Relaxed point defects in V8C7 (P4332)

Each is one defect in a periodic cell, named by the atoms that it adds and removes. Nearby atoms may have rearranged, and its site needn't be the most stable one. Unless it was free, the lattice is the bulk crystal's, which may come from another functional.

Zr in place of one V atom (C28V31Zr), relaxed in r2SCAN:
60
Lattice="8.2999 0 0 0 8.2999 0 8.2999 8.2999 8.2999" pbc="T T T"
V 1.089 7.243 0.903
C 5.184 1.045 1.032
V 1.201 3.129 1.021
C 3.113 3.085 1.01
V 5.023 3.061 1.017
C 5.224 5.152 1.039
C 3.109 7.265 1.048
V 5.156 7.292 1.011
V 3.097 5.218 1.07
C 9.33 5.191 1.051
V 7.303 5.345 1.068
C 7.293 7.255 1.077
V 7.281 9.167 1.104
C 9.334 9.326 1.136
V 3.09 9.281 1.223
V 5.212 5.134 2.95
V 3.144 3.145 3.144
C 5.194 3.118 3.112
C 9.3 3.123 3.081
V 9.312 5.031 3.066
C 7.258 5.187 3.113
C 11.417 5.195 3.12
V 3.281 7.203 3.138
C 5.189 7.224 3.149
C 7.263 9.34 3.105
C 11.381 9.302 3.115
V 5.231 9.363 3.085
V 9.274 9.511 3.099
V 7.096 7.229 3.165
V 7.204 11.444 3.271
V 11.367 9.308 5.007
C 9.334 5.221 5.145
V 11.253 5.212 5.129
V 7.28 9.305 5.136
C 9.342 9.314 5.086
V 7.416 5.236 5.157
C 7.254 7.249 5.176
C 11.416 7.254 5.18
V 13.462 7.428 5.239
C 13.45 9.337 5.219
V 13.433 11.247 5.21
V 9.364 11.426 5.182
C 11.421 11.422 5.191
C 7.221 11.45 5.182
V 9.358 7.265 5.32
V 7.225 11.474 7.095
V 11.443 11.601 7.207
C 11.452 13.495 7.223
V 11.473 15.39 7.235
V 15.516 15.524 7.231
C 13.476 7.261 7.255
Zr 9.356 9.382 7.273
V 13.609 9.363 7.317
C 15.513 9.374 7.3
C 13.482 11.415 7.262
C 9.333 11.515 7.274
V 9.293 13.478 7.292
C 15.547 13.481 7.264
C 9.369 15.502 7.26
V 13.549 13.464 7.428

Zr in place of one C atom (C27V32Zr), relaxed in r2SCAN:
60
Lattice="8.2999 0 0 0 8.2999 0 8.2999 8.2999 8.2999" pbc="T T T"
C 1.015 5.138 0.837
V 1.202 2.972 0.914
C 3.12 3.031 0.99
V 5.025 3.037 1.023
C 5.211 5.132 1.043
V 3.11 5.182 1.028
V 7.259 5.32 1.016
V 1.087 7.241 1.002
V 5.155 7.269 1.015
C 3.12 7.238 1.064
C 7.276 7.236 1.093
V 7.278 9.152 1.12
C 5.192 9.325 1.053
C 9.342 9.279 1.1
V 3.105 9.259 1.227
V 9.284 4.702 2.622
V 5.211 5.107 2.99
C 7.33 5.151 3.11
C 11.308 5.169 3.128
V 3.314 7.219 3.14
C 7.263 9.314 3.141
C 11.407 9.286 3.142
V 5.228 9.364 3.11
V 9.296 9.377 3.138
C 9.298 11.227 3.068
C 5.197 11.397 3.11
V 11.441 11.407 3.144
C 5.192 7.21 3.169
V 7.069 7.239 3.159
V 7.21 11.397 3.288
Zr 9.342 6.071 4.307
V 11.424 9.363 5.059
C 7.375 7.25 5.21
C 11.353 7.269 5.228
C 13.473 9.335 5.246
V 7.273 9.351 5.197
C 9.368 9.542 5.241
V 13.449 11.28 5.242
V 9.375 11.425 5.19
C 11.434 11.421 5.197
C 7.238 11.456 5.204
V 11.686 13.433 5.213
V 6.998 13.466 5.246
V 13.472 7.389 5.272
V 9.398 7.757 5.677
V 7.253 11.462 7.12
C 9.342 11.449 7.23
V 11.43 11.558 7.217
C 11.445 13.475 7.223
V 13.658 9.356 7.341
C 15.563 9.389 7.348
C 13.492 11.386 7.293
V 9.308 13.489 7.254
C 15.549 13.482 7.258
V 11.473 15.391 7.282
V 15.542 15.534 7.272
C 13.486 15.568 7.282
V 9.181 9.465 7.407
V 13.534 13.436 7.399
C 9.385 15.61 7.452
